Relaxed structures from a DFT study of interstitial Zr inside the layer in free-standing monolayer 1T-ZrSe2

They can include metastable forms and reference structures, such as a clean host or a free molecule. Learned potentials proposed many of the starting structures, and made any amorphous part.

A slab (Se72Zr37, charge -1, net moment 1 μB), relaxed in r2SCAN+rVV10:
109
Lattice="22.7573 0 0 -11.3786 19.7084 0 0 0 19" pbc="T T F"
Se 20.494 1.442 7.488
Se 11.492 17.014 7.478
Se 7.627 17.541 7.695
Se 16.928 1.203 7.791
Se 9.502 14.057 7.793
Se 1.899 14.235 7.808
Se 5.716 14.183 7.783
Se 3.763 17.566 7.783
Se 13.231 1.145 7.912
Se 18.937 4.447 7.944
Se 1.917 7.634 7.938
Se -1.889 7.661 7.909
Se 17.027 7.669 7.944
Se -3.807 10.942 7.893
Se 0.001 10.935 7.855
Se 3.819 10.913 7.871
Se 7.606 10.885 7.917
Se 15.154 10.913 7.945
Se -5.689 14.243 7.909
Se -1.907 14.241 7.853
Se 13.316 14.176 7.943
Se -3.809 17.551 7.938
Se -0.017 17.559 7.869
Se 9.457 1.136 7.991
Se 11.336 4.384 8.02
Se 15.126 4.41 7.957
Se 5.711 7.622 7.993
Se 9.464 7.626 8.02
Se 13.24 7.646 7.995
Se 11.38 10.894 7.958
Se 5.628 1.11 8.13
Se 0.093 4.336 8.055
Se 3.774 4.317 8.132
Se 7.533 4.35 8.102
Se -7.576 17.621 8.053
Zr 10.841 19.388 8.191
Se 1.719 0.99 8.496
Zr 18.804 0.083 9.198
Zr 9.474 16.241 9.201
Zr 5.688 16.423 9.252
Zr 15.119 0.013 9.435
Zr 1.901 9.883 9.439
Zr 0.011 13.145 9.393
Zr 3.793 13.146 9.371
Zr 7.571 13.087 9.438
Zr -1.87 16.414 9.438
Zr 1.903 16.42 9.37
Zr 11.38 0 9.499
Zr -1.9 3.294 9.502
Zr 17.022 3.348 9.49
Zr -3.803 6.588 9.5
Zr -0.03 6.641 9.51
Zr 15.156 6.589 9.546
Zr 13.285 9.833 9.547
Zr -5.69 9.858 9.5
Zr -1.904 9.877 9.454
Zr 5.69 9.854 9.502
Zr -7.578 13.129 9.5
Zr -3.776 13.121 9.454
Zr 11.411 13.068 9.49
Zr -9.481 16.425 9.5
Zr -5.642 16.361 9.511
Zr 9.478 3.289 9.629
Zr 13.25 3.296 9.561
Zr 3.809 6.621 9.565
Zr 7.587 6.563 9.631
Zr 11.369 6.565 9.607
Zr 9.479 9.827 9.563
Zr -3.738 19.696 9.563
Zr 5.693 3.287 9.748
Zr 1.907 3.464 9.802
Zr -7.42 19.626 9.8
Se 9.663 18.717 10.503
Zr 0.548 0.306 10.808
Se 18.956 2.088 10.947
Se 3.847 15.36 10.898
Se 7.606 15.391 10.87
Se 11.287 15.373 10.948
Se 5.755 18.6 10.869
Se -0.001 8.815 11.043
Se -1.861 12.065 11.005
Se 1.916 12.083 10.982
Se 5.668 12.087 11.009
Se -3.744 15.301 11.043
Se 0.045 15.326 10.979
Se 1.925 18.574 11.007
Se 11.399 2.15 11.129
Se 15.19 2.158 11.061
Se -1.938 5.534 11.057
Se 13.288 5.467 11.147
Se 17.069 5.468 11.091
Se -3.774 8.797 11.056
Se 3.773 8.823 11.086
Se 7.561 8.795 11.131
Se 11.38 8.773 11.146
Se 15.186 8.769 11.108
Se -5.647 12.042 11.056
Se 13.269 12.049 11.092
Se 9.464 12.074 11.064
Se -7.555 15.264 11.058
Se -1.848 18.564 11.086
Se 7.619 2.142 11.216
Se 5.664 5.525 11.219
Se 9.482 5.473 11.193
Se 1.876 5.65 11.209
Se -5.544 18.508 11.208
Se 3.755 2.167 11.306
Se -0.115 2.682 11.515
Se -9.1 18.264 11.522

A slab (Se72Zr37, charge -2), relaxed in r2SCAN+rVV10:
109
Lattice="22.7573 0 0 -11.3786 19.7084 0 0 0 19" pbc="T T F"
Se 20.514 1.476 7.589
Se 11.535 17.025 7.59
Se 17.004 1.185 7.935
Se -0.005 4.422 7.939
Se 18.872 4.488 7.943
Se -1.906 7.704 7.871
Se 1.932 7.681 7.926
Se 16.984 7.67 7.925
Se -3.797 10.946 7.863
Se 15.135 10.873 7.927
Se 0.041 10.973 7.854
Se 3.862 10.957 7.935
Se 9.529 14.131 7.937
Se 13.323 14.098 7.943
Se -5.659 14.203 7.869
Se 5.78 14.248 7.914
Se -1.855 14.257 7.852
Se 1.972 14.276 7.878
Se -7.551 17.49 7.939
Se -3.76 17.54 7.924
Se 0.042 17.573 7.933
Se 3.851 17.588 7.913
Se 7.755 17.615 7.907
Se 9.476 1.122 8.044
Se 13.274 1.136 8.012
Se 15.115 4.399 8.022
Se 5.711 7.645 8.047
Se 13.21 7.627 8.044
Se 7.621 10.927 8.016
Se 11.366 10.889 8.023
Se 5.662 1.084 8.087
Se 3.768 4.362 8.09
Se 11.315 4.365 8.088
Se 9.437 7.616 8.089
Se 7.489 4.324 8.158
Se 1.691 0.975 8.327
Zr 10.81 19.38 8.252
Zr 18.896 0.153 9.411
Zr -1.891 9.9 9.423
Zr -3.751 13.123 9.424
Zr 0.042 13.162 9.418
Zr 9.582 16.287 9.413
Zr 5.781 16.476 9.422
Zr -1.949 3.458 9.502
Zr -3.835 6.654 9.48
Zr -0.027 6.691 9.467
Zr -5.687 9.856 9.479
Zr 1.918 9.908 9.463
Zr -7.533 13.06 9.481
Zr 3.836 13.178 9.462
Zr -9.359 16.29 9.503
Zr -5.598 16.341 9.464
Zr -1.838 16.413 9.46
Zr 1.951 16.441 9.459
Zr 11.372 0.005 9.576
Zr 15.156 0.029 9.562
Zr 13.238 3.297 9.635
Zr 17.023 3.365 9.57
Zr 3.765 6.596 9.575
Zr 15.138 6.585 9.585
Zr 5.69 9.847 9.579
Zr 9.474 9.814 9.637
Zr 13.272 9.816 9.586
Zr 7.605 13.11 9.564
Zr 11.426 13.058 9.572
Zr -3.784 19.668 9.573
Zr 5.545 3.199 9.747
Zr 9.417 3.266 9.681
Zr 1.778 3.496 9.66
Zr 7.537 6.522 9.684
Zr 11.338 6.545 9.663
Zr -7.461 19.5 9.658
Se 9.92 18.865 10.653
Zr 0.918 0.529 10.818
Se -3.769 8.835 11.048
Se -0.014 8.836 11.031
Se -5.612 12.026 11.049
Se -1.849 12.07 10.992
Se 1.925 12.094 11.03
Se -3.732 15.277 11.029
Se 0.058 15.329 11.028
Se 3.875 15.376 11.006
Se 7.671 15.402 11.036
Se 5.795 18.651 11.035
Se 18.976 2.208 11.064
Se 17.072 5.523 11.127
Se -1.962 5.641 11.051
Se 3.753 8.814 11.118
Se 15.204 8.777 11.123
Se 13.32 12.022 11.128
Se 5.687 12.087 11.101
Se -7.473 15.189 11.05
Se 11.401 15.328 11.065
Se -1.868 18.552 11.116
Se 1.932 18.589 11.098
Se 3.523 2.032 11.186
Se 7.534 2.115 11.231
Se 11.368 2.154 11.192
Se 15.185 2.195 11.158
Se 9.438 5.447 11.247
Se 5.598 5.465 11.234
Se 13.275 5.477 11.208
Se 1.826 5.633 11.182
Se 7.55 8.767 11.195
Se 11.382 8.756 11.208
Se 9.494 12.051 11.161
Se -5.586 18.47 11.18
Se -0.217 2.75 11.411
Se -9.102 18.144 11.411

A slab (Se72Zr37, charge -2, net moment 2 μB), relaxed in r2SCAN+rVV10:
109
Lattice="22.7573 0 0 -11.3786 19.7084 0 0 0 19" pbc="T T F"
Se 20.506 1.491 7.539
Se 11.544 17.011 7.538
Se 16.964 1.218 7.845
Se 0.021 10.958 7.824
Se 9.538 14.079 7.844
Se -1.878 14.246 7.826
Se 5.762 14.222 7.811
Se 1.94 14.257 7.796
Se 3.821 17.587 7.808
Se 7.745 17.61 7.788
Se 13.257 1.15 7.932
Se 18.893 4.492 7.95
Se -1.914 7.687 7.875
Se 1.921 7.659 7.896
Se 17.007 7.678 7.943
Se -3.807 10.94 7.866
Se 3.842 10.937 7.853
Se 7.624 10.905 7.929
Se 15.154 10.888 7.942
Se 13.338 14.115 7.95
Se -5.677 14.206 7.875
Se -3.784 17.541 7.894
Se 0.015 17.567 7.853
Se 9.468 1.131 7.967
Se 0.033 4.37 7.99
Se 11.335 4.381 8.021
Se 15.125 4.418 7.976
Se 5.715 7.633 7.967
Se 9.462 7.625 8.021
Se 13.234 7.64 8.009
Se 11.389 10.888 7.976
Se -7.576 17.55 7.989
Se 5.622 1.088 8.066
Se 3.754 4.325 8.065
Se 7.523 4.341 8.074
Zr 10.729 19.332 8.2
Se 1.625 0.937 8.411
Zr 18.825 0.147 9.297
Zr 9.54 16.227 9.296
Zr 5.748 16.456 9.294
Zr -1.883 9.904 9.423
Zr 1.915 9.902 9.412
Zr -3.744 13.125 9.423
Zr 0.039 13.16 9.375
Zr 3.822 13.168 9.372
Zr -1.843 16.415 9.411
Zr 1.937 16.433 9.371
Zr 11.386 0.005 9.494
Zr 15.135 0.025 9.47
Zr -1.979 3.439 9.498
Zr 16.992 3.376 9.544
Zr 3.805 6.621 9.519
Zr -3.833 6.658 9.504
Zr -0.027 6.686 9.456
Zr -5.681 9.859 9.503
Zr 5.697 9.858 9.494
Zr 11.421 13.028 9.544
Zr -7.53 13.059 9.503
Zr 7.59 13.093 9.469
Zr -9.387 16.275 9.498
Zr -5.6 16.342 9.456
Zr -3.743 19.692 9.519
Zr 9.459 3.284 9.615
Zr 13.238 3.303 9.582
Zr 7.574 6.549 9.614
Zr 11.358 6.557 9.618
Zr 15.138 6.593 9.578
Zr 9.48 9.812 9.58
Zr 13.279 9.813 9.578
Zr 5.648 3.259 9.689
Zr 1.854 3.483 9.706
Zr -7.436 19.571 9.705
Se 9.76 18.772 10.589
Zr 0.651 0.375 10.797
Se 3.874 15.375 10.912
Se 7.635 15.388 10.927
Se 5.766 18.627 10.926
Se 18.971 2.166 11.012
Se 0.008 8.829 11.021
Se -1.836 12.078 10.988
Se 1.936 12.092 10.968
Se 5.68 12.083 11.021
Se -3.727 15.3 11.02
Se 0.062 15.338 10.97
Se 11.363 15.344 11.01
Se 1.926 18.585 11.02
Se 11.378 2.149 11.136
Se 15.176 2.173 11.101
Se 17.071 5.51 11.128
Se -1.941 5.599 11.051
Se 1.859 5.637 11.15
Se -3.756 8.83 11.063
Se 3.772 8.81 11.059
Se 7.552 8.778 11.135
Se 15.201 8.775 11.137
Se -5.61 12.039 11.062
Se 13.308 12.029 11.129
Se 9.471 12.055 11.098
Se -7.499 15.228 11.052
Se -5.567 18.499 11.15
Se -1.862 18.569 11.057
Se 3.658 2.111 11.208
Se 7.575 2.131 11.178
Se 5.633 5.494 11.176
Se 9.455 5.458 11.192
Se 13.271 5.47 11.17
Se 11.372 8.758 11.171
Se -0.147 2.702 11.462
Se -9.111 18.229 11.461

A slab (Se72Zr37, charge -2, net moment 2 μB), relaxed in r2SCAN+rVV10:
109
Lattice="22.7573 0 0 -11.3786 19.7084 0 0 0 19" pbc="T T F"
Se 20.512 1.471 7.507
Se 11.53 17.028 7.507
Se 7.686 17.576 7.727
Se 16.944 1.221 7.815
Se 0.018 10.951 7.833
Se 9.529 14.064 7.816
Se -1.886 14.248 7.833
Se 1.92 14.247 7.797
Se 5.742 14.204 7.79
Se 3.793 17.579 7.791
Se 13.245 1.148 7.915
Se 18.907 4.483 7.94
Se 1.925 7.649 7.911
Se -1.906 7.682 7.888
Se 17.013 7.677 7.933
Se -3.806 10.942 7.872
Se 3.833 10.927 7.858
Se 7.617 10.896 7.916
Se 15.155 10.895 7.933
Se 13.336 14.132 7.939
Se -5.679 14.217 7.887
Se -3.792 17.551 7.911
Se 0.001 17.564 7.857
Se 9.464 1.136 7.978
Se 0.061 4.355 8.041
Se 11.336 4.382 8.015
Se 15.124 4.419 7.964
Se 5.715 7.628 7.978
Se 9.463 7.626 8.015
Se 13.237 7.643 7.995
Se 11.389 10.888 7.964
Se -7.577 17.584 8.041
Se 5.616 1.1 8.106
Se 3.761 4.314 8.107
Se 7.527 4.346 8.089
Zr 10.78 19.363 8.185
Se 1.662 0.96 8.462
Zr 18.802 0.113 9.229
Zr 9.499 16.227 9.229
Zr 5.698 16.429 9.271
Zr 15.117 0.019 9.448
Zr -1.886 9.907 9.43
Zr 1.913 9.898 9.428
Zr -3.742 13.122 9.43
Zr 7.575 13.082 9.449
Zr 0.028 13.155 9.383
Zr 3.803 13.152 9.37
Zr -1.851 16.416 9.427
Zr 1.912 16.427 9.37
Zr 11.384 0.004 9.498
Zr -1.982 3.447 9.501
Zr 16.988 3.373 9.527
Zr 3.816 6.631 9.549
Zr -3.839 6.663 9.501
Zr -0.024 6.688 9.473
Zr -5.684 9.858 9.5
Zr 5.696 9.857 9.498
Zr 11.415 13.025 9.527
Zr -7.528 13.053 9.501
Zr -9.385 16.268 9.501
Zr -5.599 16.344 9.473
Zr -3.728 19.697 9.549
Zr 9.478 3.29 9.626
Zr 13.241 3.3 9.57
Zr 7.588 6.564 9.625
Zr 11.362 6.56 9.614
Zr 15.132 6.593 9.57
Zr 9.479 9.817 9.57
Zr 13.276 9.808 9.57
Zr 5.693 3.287 9.724
Zr 1.893 3.485 9.77
Zr -7.414 19.605 9.77
Se 9.725 18.753 10.536
Zr 0.606 0.349 10.81
Se 3.863 15.369 10.906
Se 7.629 15.4 10.89
Se 5.773 18.615 10.89
Se 18.966 2.132 10.96
Se 0.003 8.827 11.034
Se -1.846 12.073 11.004
Se 1.929 12.089 10.981
Se 5.675 12.087 11.018
Se -3.733 15.297 11.034
Se 0.055 15.334 10.98
Se 11.33 15.359 10.96
Se 1.926 18.58 11.018
Se 11.389 2.151 11.139
Se 15.181 2.164 11.087
Se 17.068 5.498 11.114
Se -1.944 5.583 11.062
Se -3.764 8.82 11.067
Se 3.775 8.819 11.081
Se 7.557 8.787 11.139
Se 15.196 8.773 11.128
Se -5.622 12.038 11.068
Se 13.296 12.032 11.113
Se 9.465 12.065 11.088
Se -7.516 15.233 11.061
Se -1.854 18.568 11.081
Se 7.598 2.137 11.206
Se 5.65 5.511 11.206
Se 9.47 5.468 11.2
Se 13.275 5.467 11.166
Se 1.863 5.65 11.182
Se 11.372 8.763 11.165
Se -5.554 18.496 11.182
Se 3.709 2.141 11.272
Se -0.137 2.685 11.493
Se -9.121 18.246 11.493

A slab (Se72Zr37, net moment 2 μB), relaxed in r2SCAN+rVV10:
109
Lattice="22.7573 0 0 -11.3786 19.7084 0 0 0 19" pbc="T T F"
Se 5.695 1.098 7.421
Se 9.478 1.091 7.418
Se 13.281 1.091 7.418
Se 17.064 1.098 7.423
Se 7.58 4.378 7.418
Se 11.379 4.38 7.413
Se 15.179 4.378 7.419
Se 5.678 7.671 7.431
Se 9.481 7.672 7.418
Se 13.277 7.672 7.419
Se 17.08 7.672 7.432
Se 0 10.949 7.45
Se 11.379 10.945 7.422
Se 3.791 10.96 7.45
Se 1.905 14.228 7.45
Se 0 17.506 7.43
Se 11.378 17.519 7.417
Se 1.87 1.063 7.5
Se 20.887 1.063 7.501
Se 0 4.357 7.474
Se 3.774 4.367 7.451
Se 18.983 4.367 7.452
Se -1.886 7.66 7.451
Se 1.886 7.66 7.45
Se -3.792 10.96 7.451
Se 7.588 10.972 7.45
Se 15.169 10.972 7.452
Se -5.709 14.246 7.474
Se -1.905 14.227 7.45
Se 5.709 14.246 7.473
Se 9.497 14.273 7.5
Se 13.26 14.273 7.5
Se -7.626 17.513 7.499
Se -3.813 17.51 7.45
Se 3.814 17.51 7.451
Se 7.626 17.513 7.499
Zr 3.847 0.031 8.969
Zr 11.379 -0.002 8.973
Zr 18.914 0.03 8.972
Zr 1.889 3.259 9.04
Zr 5.691 3.302 9.003
Zr 9.484 3.286 8.98
Zr 13.274 3.287 8.981
Zr 17.067 3.301 9.005
Zr 20.868 3.259 9.041
Zr -3.786 6.566 9.002
Zr 0 6.557 9.03
Zr 3.786 6.566 9
Zr 7.584 6.571 8.973
Zr 11.379 6.569 8.981
Zr 15.174 6.571 8.974
Zr 9.468 9.845 9.004
Zr 13.289 9.845 9.005
Zr -5.689 9.862 9.002
Zr -1.897 9.854 9.014
Zr 1.897 9.854 9.014
Zr 5.689 9.862 9
Zr -3.803 13.145 9.029
Zr 0 13.14 9.013
Zr 3.804 13.146 9.028
Zr 11.379 13.079 8.971
Zr 7.604 13.158 9.039
Zr 15.153 13.158 9.041
Zr -5.713 16.43 9.04
Zr -1.902 16.42 9
Zr 1.903 16.42 9
Zr 5.714 16.432 9.04
Zr -3.776 19.702 9.004
Zr 3.778 19.703 9.004
Zr 9.555 16.466 9.085
Zr 13.202 16.467 9.086
Zr 11.379 19.622 9.088
Se 11.379 2.19 10.542
Se 9.482 5.475 10.542
Se 13.275 5.475 10.543
Se 0.001 2.169 10.63
Se 3.822 2.204 10.583
Se 7.597 2.196 10.554
Se 15.161 2.196 10.555
Se 18.937 2.203 10.585
Se -1.903 5.474 10.587
Se 1.904 5.474 10.586
Se 5.697 5.484 10.561
Se 17.06 5.484 10.563
Se 7.582 8.749 10.561
Se 11.379 8.748 10.555
Se 15.175 8.749 10.562
Se -3.797 8.757 10.57
Se 0 8.761 10.58
Se 3.798 8.757 10.569
Se -5.693 12.039 10.587
Se -1.896 12.044 10.58
Se 1.896 12.044 10.579
Se 5.693 12.039 10.585
Se 9.484 12.014 10.584
Se 13.272 12.014 10.585
Se -7.604 15.341 10.629
Se -3.79 15.336 10.586
Se 0 15.334 10.569
Se 3.79 15.335 10.585
Se 7.604 15.34 10.628
Se -5.663 18.632 10.583
Se -1.885 18.616 10.561
Se 1.885 18.616 10.561
Se 5.663 18.631 10.584
Se 11.378 15.13 10.753
Se -9.306 18.715 10.753
Se 9.308 18.713 10.754
Zr 11.381 17.52 11.587

A slab (Se72Zr37, net moment 2 μB), relaxed in HSE06:
109
Lattice="22.7534 0 0 -11.3767 19.705 0 0 0 19" pbc="T T F"
Se 5.693 1.097 7.427
Se 9.477 1.09 7.423
Se 13.279 1.09 7.424
Se 17.064 1.096 7.428
Se 7.579 4.378 7.423
Se 11.378 4.379 7.418
Se 15.177 4.377 7.423
Se 5.677 7.671 7.438
Se 9.48 7.671 7.423
Se 13.276 7.67 7.423
Se 17.079 7.671 7.437
Se 11.377 10.944 7.428
Se 0.002 17.502 7.438
Se 11.377 17.516 7.428
Se 1.865 1.06 7.511
Se 20.89 1.059 7.511
Se 0.001 4.356 7.482
Se 3.773 4.366 7.457
Se 18.983 4.366 7.458
Se -1.884 7.66 7.458
Se 1.886 7.66 7.458
Se 0.001 10.948 7.458
Se -3.789 10.959 7.458
Se 3.791 10.959 7.458
Se 7.587 10.972 7.459
Se 15.169 10.972 7.458
Se -5.708 14.244 7.482
Se -1.904 14.224 7.458
Se 1.906 14.224 7.459
Se 5.71 14.243 7.484
Se 9.495 14.277 7.513
Se 13.259 14.277 7.511
Se -7.63 17.505 7.512
Se -3.812 17.505 7.458
Se 3.815 17.505 7.459
Se 7.631 17.505 7.512
Zr 3.84 0.026 8.963
Zr 18.919 0.026 8.965
Zr 1.889 3.254 9.044
Zr 5.69 3.302 9.005
Zr 9.483 3.285 8.982
Zr 13.273 3.286 8.982
Zr 17.067 3.3 9.005
Zr 20.867 3.255 9.044
Zr -3.784 6.565 9.004
Zr 0.001 6.555 9.035
Zr 3.785 6.565 9.004
Zr 7.583 6.571 8.975
Zr 11.378 6.568 8.982
Zr 15.173 6.57 8.975
Zr 9.468 9.845 9.006
Zr 13.288 9.845 9.004
Zr -5.687 9.861 9.005
Zr -1.896 9.852 9.019
Zr 1.897 9.853 9.019
Zr 5.688 9.86 9.005
Zr -3.803 13.143 9.035
Zr 0.001 13.138 9.02
Zr 3.805 13.144 9.035
Zr 11.378 13.087 8.965
Zr 7.606 13.157 9.047
Zr 15.148 13.159 9.045
Zr -5.718 16.428 9.045
Zr -1.902 16.416 9.004
Zr 1.904 16.416 9.005
Zr 5.718 16.43 9.046
Zr -3.776 19.697 9.004
Zr 0.002 19.702 8.976
Zr 3.78 19.698 9.006
Zr 9.569 16.471 9.117
Zr 13.181 16.474 9.117
Zr 11.377 19.601 9.116
Se 11.378 2.19 10.541
Se 9.482 5.474 10.541
Se 13.274 5.474 10.541
Se 0.002 2.172 10.633
Se 3.824 2.201 10.58
Se 7.596 2.196 10.551
Se 15.16 2.196 10.552
Se 18.933 2.201 10.581
Se -1.903 5.473 10.587
Se 1.905 5.473 10.587
Se 5.698 5.482 10.56
Se 17.057 5.482 10.56
Se 7.583 8.746 10.56
Se 11.378 8.746 10.552
Se 15.172 8.747 10.56
Se -3.796 8.755 10.57
Se 0.001 8.759 10.582
Se 3.798 8.755 10.57
Se -5.692 12.036 10.587
Se -1.895 12.042 10.582
Se 1.896 12.042 10.582
Se 5.693 12.035 10.588
Se 9.487 12.01 10.582
Se 13.268 12.011 10.581
Se -7.599 15.335 10.634
Se -3.788 15.334 10.587
Se 0.001 15.332 10.57
Se 3.79 15.333 10.588
Se 7.601 15.335 10.635
Se -5.662 18.632 10.58
Se -1.884 18.614 10.56
Se 1.886 18.615 10.561
Se 5.665 18.631 10.582
Se 11.378 15.121 10.764
Se -9.3 18.714 10.762
Se 9.305 18.713 10.763
Zr 11.379 17.516 11.582

A slab (Se72Zr37, charge +2), relaxed in HSE06:
109
Lattice="22.7534 0 0 -11.3767 19.705 0 0 0 19" pbc="T T F"
Se 20.495 1.471 7.51
Se 11.523 17.009 7.513
Se 7.678 17.568 7.716
Se 16.93 1.232 7.822
Se 0.012 10.942 7.811
Se 3.839 10.914 7.845
Se 9.532 14.046 7.824
Se -1.895 14.244 7.811
Se 1.92 14.245 7.773
Se 5.749 14.191 7.785
Se -0.005 17.573 7.845
Se 3.788 17.588 7.784
Se 13.239 1.159 7.943
Se 1.921 7.635 7.901
Se -1.917 7.664 7.877
Se -3.824 10.929 7.858
Se 7.623 10.886 7.944
Se -5.698 14.213 7.877
Se -3.805 17.552 7.901
Se 9.454 1.142 7.993
Se 0.06 4.329 8.04
Se 15.113 4.412 8.003
Se 18.895 4.471 7.96
Se 5.716 7.617 7.993
Se 13.226 7.636 8.041
Se 16.991 7.663 7.957
Se 11.377 10.882 8.003
Se 15.131 10.884 7.957
Se 13.318 14.129 7.962
Se -7.599 17.593 8.044
Se 5.604 1.098 8.134
Se 3.755 4.306 8.132
Se 7.52 4.342 8.12
Se 11.33 4.384 8.063
Se 9.461 7.62 8.063
Zr 10.791 19.364 8.151
Se 1.651 0.954 8.503
Zr 18.814 0.119 9.203
Zr 9.509 16.232 9.205
Zr 5.712 16.435 9.239
Zr 0.022 13.149 9.341
Zr 3.804 13.155 9.335
Zr 1.917 16.422 9.335
Zr 15.124 0.011 9.448
Zr -0.022 6.674 9.446
Zr -1.893 9.893 9.391
Zr 1.91 9.892 9.392
Zr -3.756 13.119 9.391
Zr 7.571 13.092 9.45
Zr -5.609 16.349 9.447
Zr -1.856 16.414 9.392
Zr 11.377 0 9.492
Zr -1.981 3.432 9.501
Zr 16.984 3.359 9.547
Zr -3.837 6.648 9.496
Zr 3.807 6.613 9.538
Zr -5.688 9.853 9.495
Zr 5.689 9.853 9.493
Zr 11.401 13.029 9.549
Zr -7.539 13.058 9.497
Zr -9.396 16.274 9.506
Zr -3.747 19.696 9.539
Zr 9.46 3.283 9.649
Zr 13.232 3.292 9.595
Zr 7.574 6.551 9.649
Zr 11.356 6.556 9.647
Zr 15.133 6.587 9.599
Zr 9.467 9.813 9.596
Zr 13.271 9.812 9.599
Zr 5.667 3.272 9.743
Zr 1.87 3.468 9.788
Zr -7.44 19.591 9.792
Se 9.718 18.746 10.493
Zr 0.574 0.334 10.84
Se -1.847 12.07 10.948
Se 1.917 12.086 10.923
Se 0.049 15.323 10.923
Se 3.859 15.365 10.863
Se 7.619 15.399 10.856
Se 5.77 18.605 10.854
Se 18.971 2.113 10.956
Se -1.941 5.581 11.036
Se -3.753 8.824 11.034
Se 0.002 8.825 10.987
Se 3.755 8.819 11.043
Se -5.612 12.042 11.034
Se 5.66 12.089 10.993
Se -7.513 15.233 11.038
Se -3.734 15.294 10.987
Se 11.314 15.371 10.959
Se -1.861 18.548 11.043
Se 1.923 18.563 10.992
Se 11.381 2.132 11.14
Se 15.179 2.153 11.088
Se 17.074 5.495 11.115
Se 7.537 8.79 11.141
Se 15.202 8.777 11.132
Se 13.296 12.039 11.116
Se 9.454 12.068 11.09
Se 7.591 2.12 11.2
Se 5.63 5.514 11.2
Se 9.457 5.46 11.212
Se 13.271 5.461 11.177
Se 1.849 5.659 11.167
Se 11.365 8.762 11.177
Se -5.551 18.477 11.169
Se 3.709 2.143 11.276
Se -0.138 2.693 11.487
Se -9.118 18.242 11.49

A slab (Se72Zr37, net moment 2 μB), relaxed in HSE06:
109
Lattice="22.7534 0 0 -11.3767 19.705 0 0 0 19" pbc="T T F"
Se 20.49 1.465 7.523
Se 11.514 17.014 7.523
Se 7.675 17.568 7.742
Se 16.934 1.217 7.835
Se 0.008 10.944 7.827
Se 9.521 14.057 7.835
Se -1.895 14.24 7.827
Se 1.915 14.243 7.799
Se 5.738 14.194 7.801
Se 3.785 17.578 7.801
Se 13.237 1.149 7.936
Se 1.918 7.642 7.905
Se -1.916 7.674 7.889
Se 16.995 7.668 7.948
Se -3.816 10.934 7.874
Se 3.831 10.921 7.857
Se 7.613 10.89 7.936
Se 15.138 10.885 7.948
Se -5.689 14.209 7.89
Se -3.799 17.545 7.906
Se -0.004 17.562 7.858
Se 9.457 1.134 7.988
Se 0.053 4.344 8.034
Se 11.327 4.379 8.039
Se 15.113 4.41 7.989
Se 18.891 4.474 7.954
Se 5.71 7.623 7.988
Se 9.455 7.62 8.039
Se 13.226 7.636 8.024
Se 11.376 10.884 7.989
Se 13.321 14.123 7.954
Se -7.587 17.578 8.035
Se 5.612 1.097 8.113
Se 3.757 4.311 8.113
Se 7.519 4.341 8.101
Zr 10.782 19.362 8.183
Se 1.654 0.955 8.477
Zr 18.803 0.111 9.238
Zr 9.497 16.228 9.238
Zr 5.697 16.426 9.272
Zr -1.888 9.9 9.416
Zr 1.911 9.899 9.414
Zr -3.747 13.12 9.416
Zr 0.027 13.152 9.369
Zr 3.801 13.15 9.364
Zr -1.849 16.411 9.414
Zr 1.912 16.421 9.365
Zr 11.377 0 9.501
Zr 15.113 0.014 9.462
Zr -1.984 3.439 9.499
Zr 16.978 3.362 9.542
Zr 3.808 6.625 9.539
Zr -3.841 6.654 9.5
Zr -0.023 6.684 9.457
Zr -5.688 9.853 9.501
Zr 5.688 9.852 9.5
Zr 11.401 13.022 9.542
Zr -7.534 13.051 9.501
Zr 7.568 13.081 9.461
Zr -9.391 16.266 9.499
Zr -5.6 16.342 9.458
Zr -3.735 19.69 9.539
Zr 9.464 3.283 9.636
Zr 13.226 3.294 9.587
Zr 7.575 6.555 9.636
Zr 11.35 6.553 9.632
Zr 15.125 6.585 9.586
Zr 9.465 9.807 9.586
Zr 13.265 9.806 9.585
Zr 5.679 3.279 9.728
Zr 1.879 3.478 9.763
Zr -7.424 19.592 9.763
Se 9.725 18.752 10.527
Zr 0.598 0.345 10.823
Se 3.858 15.364 10.899
Se 7.62 15.394 10.887
Se 5.765 18.607 10.887
Se 18.966 2.126 10.964
Se -1.943 5.582 11.045
Se 0.002 8.822 11.012
Se -1.848 12.069 10.977
Se 1.922 12.086 10.963
Se 5.666 12.083 11.012
Se -7.514 15.232 11.045
Se -3.736 15.295 11.013
Se 0.051 15.326 10.963
Se 11.325 15.362 10.964
Se 1.921 18.571 11.012
Se 11.381 2.143 11.143
Se 15.177 2.16 11.094
Se 17.067 5.495 11.111
Se -3.761 8.82 11.053
Se 3.764 8.816 11.065
Se 7.546 8.785 11.143
Se 15.193 8.772 11.128
Se -5.619 12.038 11.054
Se 13.292 12.033 11.111
Se 9.459 12.064 11.094
Se -1.86 18.557 11.065
Se 7.591 2.127 11.199
Se 5.638 5.511 11.199
Se 9.461 5.463 11.201
Se 13.271 5.465 11.174
Se 1.856 5.65 11.165
Se 11.368 8.761 11.174
Se -5.555 18.487 11.166
Se 3.7 2.137 11.257
Se -0.138 2.694 11.477
Se -9.113 18.238 11.477
